Relaxed structures: P63/mmc Tb(0001) on P6/mmm ZrB2(10-11)

5 cells of Tb(0001) on 4 of ZrB2(10-11), with [1-100] along [1-210]; the film is strained by +0.5% and −1.4% in the plane and +0.4% along its normal. The learned potential PET-MAD placed the film on the substrate, for up to three pairs of terminations. DFT then relaxed up to 6 Å on each side of the interface, with the rest of the substrate held and the rest of the film rigid, and the same atoms of each slab alone.

The interface (B48Tb25Zr24), relaxed in r2SCAN+rVV10:
97
Lattice="6.3291 0 0 -3.1646 8.965 0 0 0 38.4" pbc="T T F"
B 0.002 2.47 6.68
B 3.166 2.47 6.68
B -1.581 6.952 6.68
B 1.584 6.952 6.68
Zr 1.583 0.571 6.927
Zr 4.747 0.571 6.927
Zr 0.001 5.054 6.927
Zr 3.165 5.054 6.927
B 1.584 3.08 7.157
B 4.749 3.08 7.157
B 0.002 7.563 7.157
B 3.166 7.563 7.157
B 1.583 4.227 8.706
B 4.747 4.227 8.706
B 0.001 8.71 8.706
B 3.165 8.71 8.706
Zr 0 2.265 9.102
Zr 3.164 2.265 9.102
Zr -1.583 6.747 9.102
Zr 1.582 6.747 9.102
B 1.582 0.307 9.411
B 4.747 0.307 9.411
B 0 4.79 9.411
B 3.164 4.79 9.411
B 1.583 1.422 10.881
B 4.747 1.422 10.881
B 0 5.905 10.881
B 3.165 5.905 10.881
Zr 1.582 3.949 11.236
Zr 4.747 3.949 11.236
Zr 0 8.432 11.236
Zr 3.165 8.432 11.236
B 0 1.976 11.593
B 3.165 1.976 11.593
B -1.582 6.459 11.593
B 1.582 6.459 11.593
B 0 3.093 13.038
B 3.165 3.093 13.038
B -1.582 7.576 13.038
B 1.582 7.576 13.038
Zr 1.58 1.134 13.396
Zr 4.751 1.135 13.399
Zr 0 5.611 13.404
Zr 3.163 5.61 13.406
B 1.578 3.652 13.763
B 4.749 3.654 13.761
B -0.001 8.137 13.752
B 3.165 8.14 13.751
B 0.003 0.283 15.211
B 3.167 0.292 15.192
B -1.584 4.761 15.235
B 1.58 4.763 15.229
Zr 0.005 2.812 15.595
Zr 3.17 2.807 15.572
Zr -1.59 7.289 15.559
Zr 1.575 7.291 15.563
B 1.575 0.857 15.921
B 4.765 0.854 15.916
B 3.156 5.325 15.935
B -0.006 5.332 15.952
B 1.595 1.987 17.41
B 4.771 1.962 17.417
B 3.149 6.448 17.419
B -0.016 6.481 17.406
Zr 3.166 0.046 17.623
Zr 0.022 0.006 17.714
Zr 1.581 4.519 17.728
Zr 4.722 4.502 17.75
B 3.199 2.504 18.01
B -1.613 7.01 18.021
B 1.569 7.039 18.028
B 0.014 2.511 18.148
Tb 4.866 1.413 20.117
Tb 1.825 2.02 20.141
Tb 3.052 6.274 20.087
Tb -0.131 7.376 20.124
Tb -0.151 4.322 20.783
Tb 3.36 4.277 23.02
Tb -2.81 8.032 23.042
Tb 3.462 0.765 23.291
Tb 0.336 6.21 23.312
Tb 0.232 2.496 23.386
Tb 5.48 0.742 26.012
Tb 2.316 2.535 26.012
Tb -0.849 4.328 26.012
Tb 2.316 6.121 26.012
Tb -0.849 7.914 26.012
Tb 3.386 0.735 28.882
Tb 0.222 2.528 28.882
Tb 3.386 4.321 28.882
Tb 0.222 6.114 28.882
Tb 3.386 7.907 28.882
Tb 5.476 0.729 31.625
Tb 2.312 2.522 31.625
Tb -0.853 4.315 31.625
Tb 2.311 6.108 31.625
Tb -0.853 7.901 31.625

The strained slab of P63/mmc Tb(0001) alone (Tb25), relaxed in r2SCAN+rVV10:
25
Lattice="6.3291 0 0 -3.1646 8.965 0 0 0 25.6" pbc="T T F"
Tb 5.528 0.652 7.189
Tb 2.363 2.442 7.186
Tb -0.8 4.236 7.183
Tb 2.361 6.031 7.189
Tb -0.803 7.823 7.189
Tb 3.438 0.656 9.939
Tb 0.276 2.45 9.935
Tb 3.441 4.239 9.935
Tb 0.276 6.035 9.935
Tb 3.439 7.828 9.937
Tb 5.539 0.661 12.804
Tb 2.374 2.454 12.804
Tb -0.79 4.247 12.804
Tb 2.374 6.04 12.804
Tb -0.79 7.833 12.804
Tb 3.445 0.654 15.674
Tb 0.28 2.447 15.674
Tb 3.445 4.24 15.674
Tb 0.28 6.033 15.674
Tb 3.445 7.826 15.674
Tb 5.535 0.648 18.417
Tb 2.37 2.441 18.417
Tb -0.794 4.234 18.417
Tb 2.37 6.027 18.417
Tb -0.795 7.82 18.417
